Relaxed structures from a DFT study of a regular Al-O bond near the interface of Al2O3 on As-terminated In0.5Ga0.5As(001)

They can include metastable forms and reference structures, such as a clean host or a free molecule. Learned potentials proposed many of the starting structures, and made any amorphous part.

A reaction's end (Al58As56Ga24H6In24O82), relaxed in r2SCAN:
250
Lattice="11.849 0 0 0 11.7451 0 -0.5169 -0.4714 31.2563" pbc="T T T"
As 0.924 0.745 0.215
As 4.137 4.708 0.212
As 7.952 2.079 0.255
As 8.108 7.737 0.255
As 10.634 4.828 0.4
H 5.244 5.728 0.424
As 0.658 6.493 0.5
As 3.451 9.352 0.644
As 9.584 9.699 0.65
In 11.786 2.751 1.565
In 5.774 8.715 1.561
Ga 2.629 11.469 1.606
In 5.705 2.933 1.689
Ga 8.507 0.003 1.753
Ga 2.607 5.707 1.905
Ga 8.987 5.935 1.855
In 11.674 8.602 1.887
As 4.081 1.302 3.015
As 10.064 1.386 3.115
As 7.365 4.415 3.113
As 4.159 7.187 3.187
As 7.227 10.174 3.211
As 1.394 4.112 3.3
As 1.369 10.133 3.304
As 10.11 7.281 3.515
Ga 8.661 2.828 4.577
In 5.622 11.658 4.644
Ga 2.817 2.718 4.677
In 5.684 5.708 4.692
Ga 2.775 8.636 4.675
In 11.557 11.613 4.671
In 11.687 5.636 4.777
Ga 8.619 8.747 4.764
As 1.385 1.292 6.127
As 7.285 1.362 6.077
As 4.085 10.15 6.145
As 4.131 4.2 6.164
As 9.985 4.228 6.161
As 1.413 7.186 6.166
As 7.246 7.228 6.159
As 9.997 10.18 6.2
Ga 8.623 -0.091 7.597
In 5.721 2.764 7.646
In 11.632 2.771 7.597
Ga 2.749 5.697 7.594
Ga 8.626 5.75 7.597
In 5.67 8.694 7.645
In 11.616 8.653 7.612
Ga 2.713 11.582 7.624
As 4.09 1.302 9.097
As 10.008 1.329 9.062
As 1.359 4.27 9.061
As 7.275 4.294 9.091
As 4.074 7.172 9.064
As 9.984 7.206 9.08
As 1.346 10.129 9.095
As 7.278 10.183 9.08
Ga 2.722 2.805 10.521
Ga 8.665 2.818 10.504
In 11.567 5.704 10.529
Ga 2.696 8.612 10.524
Ga 8.621 8.704 10.549
In 5.694 -0.138 10.599
In 11.59 -0.135 10.551
In 5.636 5.726 10.572
As 1.32 1.396 11.982
As 7.301 1.414 12.002
As 10.014 4.21 12.026
As 1.297 7.166 11.996
As 7.225 7.224 12.001
As 4.098 10.047 11.965
As 10 10.162 12.035
As 4.06 4.234 12.059
Ga 2.725 -0.151 13.277
Ga 8.58 5.693 13.376
Ga 8.68 -0.017 13.461
Ga 2.598 5.663 13.476
In 11.578 8.645 13.491
In 5.73 2.83 13.558
In 11.622 2.815 13.592
In 5.637 8.627 13.575
As 4.063 1.238 14.782
As 9.868 7.134 14.839
As 1.326 10.281 14.778
As 7.272 10.291 14.838
As 3.904 7.108 14.945
As 7.256 4.414 15.049
As 10.047 1.363 15.105
As 1.318 4.267 15.157
Ga 8.623 8.788 16.213
Ga 2.743 8.907 16.227
In 5.539 -0.194 16.394
Ga 2.728 2.521 16.416
Ga 8.633 2.919 16.464
In 11.416 5.803 16.475
In -0.177 -0.176 16.583
In 5.447 5.7 16.569
As 0.505 8.102 17.448
As 6.505 7.949 17.508
H 8.401 0.282 17.702
As 4.558 3.469 17.715
As 2.064 0.554 17.767
As 7.296 1.322 17.784
As 10.402 9.559 17.792
As 4.576 9.562 17.856
H 2.273 6.468 18.239
As 9.99 4.459 18.252
H 0.667 7.902 18.936
H 3.067 7.599 18.978
O 2.734 6.686 19.062
Al 3.083 3.874 19.482
O 9.635 -0.227 19.747
O 1.461 4.558 19.726
O 6.929 5.885 19.82
Al -0.119 3.713 19.854
Al 6.957 7.827 19.899
O 0.036 1.934 19.986
Al 8.683 5.7 19.976
Al 1.609 1.026 20.093
Al 7.51 1.719 20.217
O 6.979 9.607 20.173
O 4.589 0.313 20.325
O 8.825 7.482 20.391
Al 10.438 1.047 20.518
O 9.173 2.333 20.53
Al 8.389 10.645 20.513
O 2.808 2.425 20.65
O 3.933 5.02 20.64
O 6.133 2.759 20.728
Al 5.706 10.813 20.689
Al 4.546 1.909 20.827
Al 5.538 5.713 20.891
Al 2.222 5.912 20.871
O 7.196 0.144 20.997
O 5.514 7.491 21.097
O 1.198 -0.142 21.304
O 0.46 6.429 21.509
O 2.74 7.534 21.49
O 11.19 3.883 21.574
O 8.792 4.963 21.608
Al 9.91 8.234 21.659
O -0.245 8.889 21.859
O 9.187 9.859 21.88
Al 9.388 3.33 22.019
Al 4.242 8.3 22.068
O 4.812 10.021 22.058
O 10.556 0.734 22.289
O 2.046 4.809 22.42
O 6.31 5.122 22.422
Al 1.162 7.844 22.397
Al 0.7 10.393 22.402
O 4.455 2.645 22.53
Al 6.228 3.325 22.474
Al 0.266 5.033 22.563
O 7.845 2.552 22.652
Al 2.767 3.265 22.744
Al 7.982 5.898 22.931
O 9.342 7.163 22.99
O 1.974 9.401 23.081
Al 9.782 10.846 23.227
Al -0.371 1.856 23.327
O 1.301 2.46 23.301
Al 4.843 10.975 23.613
O 10.153 2.992 23.669
O 5.938 0.747 23.754
O 4.181 7.722 23.769
O 11.451 10.725 23.84
O 8.52 0.022 24.019
Al 7.523 1.48 24.022
O 3.582 0.514 24.131
O 1.3 7.264 24.089
O 7.152 7.065 24.239
O 6.168 3.15 24.324
O -0.343 5.168 24.27
Al 4.677 1.948 24.436
O 8.375 4.852 24.39
O 6.186 10.009 24.398
O 9.104 9.441 24.537
O 3.273 3.329 24.62
Al 8.866 7.719 24.625
Al 2.636 8.555 24.581
Al 5.47 7.189 24.828
Al 10.03 4.292 24.884
O 3.817 9.971 24.878
O 0.035 1.406 25.004
Al 7.768 10.453 24.981
Al 6.747 4.619 25.119
Al 1.578 2.414 25.2
O 5.191 5.482 25.295
Al 0.886 6.032 25.315
Al -0.081 -0.275 25.407
Al 3.062 -0.29 25.686
O 7.94 1.658 25.817
Al 3.674 4.624 25.823
O 2.55 5.909 25.951
O 9.619 6.961 25.961
Al 5.368 9.858 26.017
O 1.402 10.751 25.956
O 1.022 3.723 26.222
O 2.5 1.322 26.28
O 4.979 1.978 26.266
O 2.277 8.44 26.333
O 9.916 3.455 26.44
O 5.391 8.101 26.352
O 10.368 0.046 26.489
Al 9.568 1.668 26.606
O 7.158 10.278 26.617
Al 6.597 2.32 26.772
O 6.877 4.08 26.767
O 0.352 6.685 26.892
O 4.457 11.122 26.9
Al 10.654 7.532 27.23
O 11.187 9.24 27.263
Al 1.179 9.554 27.349
Al 3.539 2.038 27.543
O 3.551 3.858 27.463
Al 2.192 6.98 27.478
Al 1.145 3.668 27.969
Al 10.661 10.814 27.993
Al 5.253 7.622 28.08
Al 9.736 3.714 28.295
O 3.879 6.53 28.269
Al 7.724 10.026 28.282
O 9.413 1.941 28.375
O 6.931 2.015 28.439
Al 6.799 4.839 28.359
O 6.632 6.573 28.435
O 8.424 8.47 28.396
O 0.499 11.12 28.384
O 1.879 2.134 28.611
O -0.454 4.108 28.68
O 1.724 5.298 28.705
O 1.805 8.439 28.668
O 9.089 11.122 28.729
Al 4.783 11.22 28.668
O 8.51 4.916 28.761
O 10.387 6.762 28.828
O 4.734 9.161 28.809
O 4.483 1.341 28.913
Al 3.657 4.893 28.988
O 6.579 11.173 29.038
Al 8.48 6.859 29.094
Al 8.04 0.813 29.222
O 5.463 4.098 29.231
O 3.003 11.041 29.198
Al -0.044 5.735 29.348
Al 1.577 0.463 29.352
Al 3.082 9.276 29.597
Al 5.702 2.354 29.712
H 9.494 9.439 30.479

A reaction's end (Al58As56Ga24H6In24O82), relaxed in r2SCAN:
250
Lattice="11.849 0 0 0 11.7451 0 -0.5169 -0.4714 31.2563" pbc="T T T"
As 0.93 0.739 0.232
As 7.95 2.082 0.241
As 4.137 4.713 0.211
As 8.123 7.743 0.27
As 10.657 4.843 0.407
H 5.244 5.739 0.399
As 0.678 6.51 0.5
As 3.474 9.358 0.645
As 9.611 9.703 0.643
In 11.813 2.763 1.568
In 5.802 8.727 1.559
Ga 2.658 11.476 1.608
Ga 8.534 0.011 1.744
In 5.731 2.947 1.687
Ga 2.631 5.72 1.909
Ga 9.016 5.943 1.868
In 11.703 8.617 1.891
As 4.121 1.307 3.015
As 10.096 1.39 3.111
As 7.401 4.419 3.116
As 4.199 7.194 3.184
As 7.269 10.178 3.211
As 1.431 4.117 3.303
As 1.409 10.137 3.309
As 10.152 7.288 3.521
Ga 8.706 2.833 4.578
In 5.675 11.67 4.643
Ga 2.866 2.726 4.676
In 5.732 5.723 4.693
Ga 2.826 8.643 4.677
In 11.602 11.625 4.67
In 11.738 5.648 4.782
Ga 8.669 8.757 4.769
As 1.444 1.293 6.126
As 7.344 1.363 6.083
As 4.15 10.152 6.143
As 4.191 4.203 6.163
As 10.043 4.227 6.16
As 1.479 7.185 6.17
As 7.308 7.228 6.162
As 10.06 10.182 6.205
Ga 8.694 -0.086 7.602
In 5.788 2.774 7.648
In 11.7 2.776 7.595
Ga 2.821 5.7 7.601
Ga 8.696 5.752 7.598
In 5.742 8.701 7.645
In 11.692 8.66 7.615
Ga 2.784 11.584 7.621
As 4.167 1.3 9.094
As 10.09 1.328 9.066
As 1.438 4.262 9.063
As 7.355 4.291 9.096
As 4.16 7.172 9.069
As 10.07 7.199 9.078
As 1.438 10.124 9.099
As 7.362 10.179 9.083
In -0.165 -0.136 10.547
Ga 2.802 2.795 10.525
Ga 8.751 2.817 10.51
In 11.656 5.699 10.532
Ga 2.798 8.614 10.538
Ga 8.725 8.706 10.547
In 5.779 -0.137 10.593
In 5.733 5.735 10.578
As 1.413 1.377 11.994
As 7.405 1.39 12.002
As 4.156 4.226 12.046
As 10.11 4.2 12.033
As 1.396 7.159 11.993
As 7.341 7.227 12.002
As 4.205 10.054 11.984
As 10.113 10.153 12.036
Ga 2.82 -0.16 13.309
Ga 8.71 5.714 13.383
Ga 8.793 -0.034 13.469
In 5.818 2.805 13.531
Ga 2.701 5.652 13.462
In -0.151 8.644 13.5
In -0.145 2.785 13.6
In 5.803 8.671 13.578
As 4.174 1.232 14.799
As 1.46 10.235 14.816
As 4.026 7.148 14.879
As 10.013 7.133 14.868
As 7.467 10.274 14.901
As 7.377 4.377 15.002
As 10.152 1.325 15.145
As 1.422 4.238 15.126
Ga 8.833 8.763 16.326
Ga 2.895 8.863 16.287
In 5.66 -0.223 16.381
Ga 2.812 2.516 16.41
In 5.554 5.708 16.401
Ga 8.713 2.898 16.467
In -0.262 5.793 16.472
In -0.062 -0.248 16.613
As 6.695 7.918 17.508
As 0.808 7.97 17.516
H 8.417 0.349 17.783
As 2.139 0.572 17.777
As 7.307 1.385 17.798
As 4.53 3.585 17.758
As 10.686 9.449 17.938
As 4.732 9.561 17.856
As 10.034 4.527 18.231
H 4.102 6.091 18.571
H 6.654 5.577 18.781
H 1.134 7.666 18.963
O 4.517 6.621 19.258
Al 2.994 3.893 19.53
O 9.641 -0.201 19.73
O 6.92 5.582 19.72
O 1.412 4.657 19.808
Al -0.161 3.768 19.887
Al 6.934 7.985 19.935
O -0.006 1.986 19.963
Al 8.734 5.703 19.977
Al 1.544 1.034 20.064
O 6.969 9.724 20.136
Al 7.439 1.797 20.239
O 4.519 0.328 20.326
O 8.7 7.474 20.417
Al 10.401 1.097 20.512
O 9.122 2.377 20.521
Al 8.365 10.747 20.517
O 2.715 2.41 20.632
O 6.022 2.775 20.717
Al 5.278 5.825 20.686
Al 5.663 10.865 20.684
Al 4.454 1.916 20.846
O 3.754 4.858 20.897
O 7.154 0.216 21.009
Al 2.15 5.791 21.136
O 5.694 7.532 21.228
O 1.091 -0.142 21.25
O 2.714 7.462 21.488
O 11.118 3.893 21.603
O 8.745 5.004 21.609
O 0.39 6.421 21.591
Al 9.831 8.265 21.673
O -0.315 8.892 21.861
O 9.129 9.898 21.866
Al 9.309 3.356 22.028
Al 4.249 8.285 22.04
O 4.777 10.028 22.039
O 10.478 0.785 22.289
O 6.215 5.182 22.295
Al 6.121 3.405 22.432
Al 1.107 7.865 22.395
Al 0.635 10.406 22.375
O 4.365 2.619 22.547
O 7.751 2.596 22.615
O 1.87 4.772 22.624
Al 0.102 5.054 22.647
Al 2.69 3.247 22.799
Al 7.838 5.945 22.889
O 9.25 7.189 22.98
O 1.922 9.414 23.041
Al 9.721 10.87 23.227
O 1.246 2.371 23.336
Al 11.388 1.877 23.361
Al 4.789 10.978 23.606
O 10.069 3.035 23.686
O 5.881 0.751 23.751
O 4.117 7.736 23.75
O 11.399 10.765 23.818
O 8.456 0.049 24.003
Al 7.452 1.512 23.988
O 3.528 0.51 24.133
O 1.231 7.305 24.099
O 7.071 7.096 24.237
O 6.085 3.182 24.289
O 11.381 5.223 24.335
Al 4.621 1.949 24.425
O 8.266 4.887 24.362
O 6.131 10.021 24.396
O 9.045 9.462 24.521
O 3.208 3.317 24.641
Al 8.788 7.734 24.621
Al 2.579 8.575 24.568
Al 5.395 7.199 24.819
Al 9.904 4.341 24.905
O 3.761 9.971 24.87
Al 7.712 10.479 24.975
O -0.098 1.439 25.06
Al 6.66 4.629 25.114
Al 1.502 2.398 25.227
O 5.109 5.494 25.288
Al 0.812 6.077 25.326
Al -0.152 -0.269 25.407
Al 3.008 -0.293 25.682
O 7.89 1.69 25.787
Al 3.596 4.628 25.824
O 1.336 10.752 25.937
O 2.474 5.915 25.953
O 9.547 6.98 25.961
Al 5.318 9.861 26.014
O 0.966 3.714 26.238
O 2.44 1.31 26.29
O 4.933 1.979 26.258
O 5.331 8.105 26.347
O 2.226 8.449 26.33
O 9.833 3.485 26.444
O 10.281 0.02 26.479
Al 9.532 1.679 26.572
O 7.112 10.28 26.613
Al 6.55 2.326 26.764
O 6.812 4.091 26.759
O 0.289 6.708 26.908
O 4.405 11.122 26.894
Al 10.58 7.545 27.241
O 11.134 9.245 27.271
Al 1.125 9.56 27.345
Al 3.494 2.04 27.538
O 3.502 3.86 27.461
Al 2.137 6.99 27.483
Al 1.093 3.667 27.98
Al 10.608 10.819 27.992
Al 5.201 7.624 28.075
O 9.377 1.932 28.35
Al 9.681 3.711 28.293
O 3.827 6.532 28.264
Al 7.679 10.024 28.279
O 6.893 2.017 28.428
Al 6.749 4.845 28.354
O 6.581 6.579 28.443
O 8.385 8.466 28.387
O 0.448 11.136 28.373
O 1.838 2.138 28.618
O 11.341 4.107 28.683
O 1.674 5.296 28.708
O 1.759 8.45 28.669
O 9.043 11.114 28.742
Al 4.739 11.222 28.66
O 8.456 4.91 28.769
O 10.331 6.759 28.837
O 4.692 9.165 28.8
O 4.444 1.343 28.907
Al 3.608 4.894 28.986
O 6.534 11.175 29.031
Al 8.431 6.859 29.105
Al 8.004 0.813 29.207
O 5.418 4.094 29.221
O 2.959 11.043 29.189
Al 1.537 0.465 29.349
Al -0.097 5.733 29.353
Al 3.044 9.281 29.593
Al 5.666 2.353 29.705
H 9.522 9.424 30.47

A reaction's end (Al58As56Ga24H6In24O82), relaxed in HSE06:
250
Lattice="11.849 0 0 0 11.7451 0 -0.5169 -0.4714 31.2563" pbc="T T T"
As 0.928 0.739 0.225
As 7.953 2.093 0.242
As 4.152 4.713 0.2
As 8.114 7.741 0.274
As 10.651 4.826 0.394
H 5.253 5.742 0.404
As 0.66 6.491 0.503
As 3.462 9.341 0.638
As 9.592 9.69 0.651
In 11.802 2.753 1.562
In 5.789 8.722 1.552
Ga 2.653 11.468 1.599
Ga 8.519 0.005 1.74
In 5.715 2.934 1.675
Ga 2.624 5.71 1.894
Ga 9.001 5.925 1.855
In 11.685 8.601 1.883
As 4.109 1.299 3.009
As 10.085 1.381 3.102
As 7.378 4.404 3.105
As 4.187 7.187 3.17
As 7.246 10.172 3.201
As 1.412 4.112 3.289
As 1.388 10.127 3.292
As 10.135 7.273 3.509
Ga 8.685 2.82 4.57
In 5.651 11.655 4.636
Ga 2.841 2.715 4.669
In 5.709 5.711 4.681
Ga 2.801 8.63 4.664
In 11.582 11.609 4.658
In 11.716 5.633 4.77
Ga 8.643 8.742 4.757
As 1.41 1.283 6.117
As 7.315 1.35 6.073
As 4.124 10.14 6.133
As 4.168 4.196 6.153
As 10.024 4.215 6.15
As 1.446 7.174 6.158
As 7.274 7.219 6.153
As 10.035 10.171 6.191
Ga 8.661 -0.103 7.595
In 5.758 2.76 7.633
In 11.668 2.76 7.593
Ga 2.788 5.689 7.593
Ga 8.668 5.739 7.584
In 11.654 8.642 7.6
In 5.706 8.688 7.638
Ga 2.751 11.573 7.611
As 4.14 1.289 9.081
As 10.056 1.313 9.063
As 1.397 4.255 9.059
As 7.318 4.282 9.078
As 4.124 7.163 9.065
As 10.039 7.184 9.069
As 1.39 10.11 9.081
As 7.321 10.164 9.079
Ga 2.773 2.787 10.512
Ga 8.711 2.812 10.5
In 11.616 5.691 10.535
Ga 2.745 8.605 10.526
Ga 8.676 8.674 10.539
In 11.638 11.58 10.538
In 5.744 -0.144 10.587
In 5.698 5.719 10.563
As 1.37 1.36 11.961
As 7.347 1.405 11.996
As 4.131 4.216 12.038
As 10.063 4.199 12.033
As 1.345 7.155 12.002
As 7.292 7.198 12.008
As 4.163 10.039 11.962
As 10.067 10.114 12.026
Ga 2.782 -0.167 13.278
Ga 8.744 -0.049 13.416
Ga 8.638 5.676 13.416
Ga 2.685 5.656 13.451
In -0.22 8.613 13.525
In -0.182 2.765 13.561
In 5.792 2.833 13.563
In 5.707 8.611 13.56
As 4.12 1.242 14.775
As 1.416 10.228 14.782
As 7.316 10.307 14.815
As 4.006 7.087 14.928
As 9.947 7.086 14.912
As 10.112 1.286 15.073
As 1.404 4.207 15.081
As 7.322 4.378 15.09
Ga 2.816 8.83 16.242
Ga 8.709 8.861 16.185
In 5.56 -0.207 16.382
Ga 2.791 2.529 16.407
In -0.033 -0.164 16.539
Ga 8.72 2.821 16.455
In 11.544 5.622 16.482
In 5.543 5.747 16.6
As 0.681 7.936 17.422
As 6.516 8.05 17.538
H 9.42 6.515 17.596
H 8.38 0.237 17.761
As 2.138 0.583 17.791
As 7.298 1.303 17.774
As 4.568 3.524 17.753
As 10.632 9.531 17.773
As 4.586 9.601 17.846
As 10.039 4.196 18.207
O 9.166 6.891 18.452
H 9.489 7.826 18.511
H 0.993 7.743 18.893
Al 3.015 3.958 19.449
O 9.599 -0.274 19.784
O 1.411 4.657 19.756
O 6.852 5.935 19.808
Al -0.12 3.674 19.869
Al 8.626 5.8 19.906
O 0.027 1.897 20.03
Al 6.857 7.887 19.97
Al 1.605 1.014 20.116
Al 7.469 1.754 20.202
O 6.893 9.667 20.212
O 4.503 0.378 20.324
Al 10.403 1.023 20.526
O 9.145 2.314 20.534
O 3.82 5.175 20.564
Al 8.304 10.685 20.569
O 2.753 2.503 20.665
O 6.105 2.812 20.707
O 8.602 7.547 20.673
Al 5.612 10.867 20.674
Al 4.509 1.99 20.77
Al 5.473 5.767 20.879
O 7.114 0.2 20.992
Al 2.126 5.848 21.048
O 5.409 7.533 21.109
O 1.17 -0.163 21.31
O 2.614 7.53 21.418
O 8.771 4.997 21.549
O 11.164 3.859 21.579
O 0.388 6.389 21.602
Al 9.783 8.288 21.812
O -0.343 8.891 21.91
Al 9.343 3.358 21.991
Al 4.106 8.344 22.031
O 9.098 9.924 21.954
O 4.713 10.063 22.041
O 10.514 0.729 22.308
O 6.266 5.15 22.395
Al 1.063 7.844 22.413
Al 0.64 10.393 22.41
O 4.428 2.679 22.501
Al 6.194 3.353 22.461
O 1.989 4.769 22.5
O 7.806 2.575 22.643
Al 0.189 4.989 22.628
Al 2.724 3.21 22.737
Al 7.966 5.925 22.89
O 9.34 7.145 23.105
O 1.924 9.384 23.053
Al 11.426 1.867 23.334
O 1.255 2.431 23.304
Al 9.749 10.913 23.254
Al 4.791 10.995 23.607
O 10.11 3.015 23.653
O 4.094 7.738 23.731
O 5.898 0.767 23.76
O 11.412 10.742 23.863
Al 7.476 1.509 24.023
O 8.471 0.042 24.057
O 3.546 0.534 24.131
O 1.238 7.281 24.106
O 6.13 3.175 24.312
O -0.395 5.164 24.32
O 7.086 7.042 24.256
Al 4.647 1.963 24.439
O 8.331 4.863 24.358
O 6.125 10.025 24.389
O 3.229 3.315 24.61
Al 2.576 8.566 24.577
O 9.035 9.429 24.577
Al 8.791 7.706 24.701
Al 5.385 7.196 24.791
Al 9.962 4.295 24.888
O 3.757 9.983 24.866
O -0.02 1.429 25.014
Al 7.707 10.454 24.98
Al 6.69 4.675 25.079
Al 1.541 2.414 25.204
O 5.107 5.49 25.256
Al 0.83 6.06 25.34
Al -0.115 -0.251 25.426
Al 3.025 -0.277 25.682
O 7.902 1.699 25.814
Al 3.605 4.625 25.81
O 2.495 5.921 25.956
O 9.545 6.965 26.038
Al 5.311 9.859 26.008
O 1.364 10.766 25.96
O 1.007 3.723 26.228
O 2.464 1.327 26.282
O 4.945 2.006 26.262
O 5.321 8.099 26.322
O 2.221 8.451 26.327
O 9.872 3.466 26.443
O 10.336 0.071 26.503
Al 9.524 1.686 26.612
O 7.095 10.261 26.614
O 6.828 4.138 26.734
Al 6.56 2.377 26.753
O 0.307 6.706 26.918
O 4.416 11.135 26.884
Al 10.608 7.553 27.269
O 11.151 9.258 27.284
Al 1.14 9.569 27.354
Al 3.505 2.054 27.537
O 3.509 3.871 27.456
Al 2.155 6.999 27.482
Al 1.124 3.678 27.971
Al 10.629 10.835 28.002
Al 5.213 7.633 28.057
Al 9.701 3.731 28.299
Al 6.767 4.87 28.337
O 3.841 6.545 28.263
Al 7.685 10.04 28.276
O 9.377 1.96 28.377
O 6.901 2.054 28.418
O 6.598 6.602 28.431
O 8.397 8.493 28.421
O 0.469 11.135 28.388
O 1.855 2.143 28.613
Al 4.756 11.245 28.647
O 11.366 4.119 28.668
O 1.695 5.302 28.713
O 1.788 8.463 28.665
O 9.048 11.14 28.717
O 8.473 4.934 28.755
O 4.715 9.177 28.782
O 4.458 1.36 28.901
O 10.355 6.775 28.861
Al 3.626 4.906 28.977
O 6.547 11.203 29.02
Al 8.446 6.877 29.104
Al 7.998 0.834 29.201
O 5.435 4.121 29.207
O 2.988 11.056 29.195
Al 1.558 0.472 29.352
Al -0.075 5.738 29.352
Al 3.073 9.292 29.588
Al 5.676 2.38 29.692
H 9.491 9.425 30.478
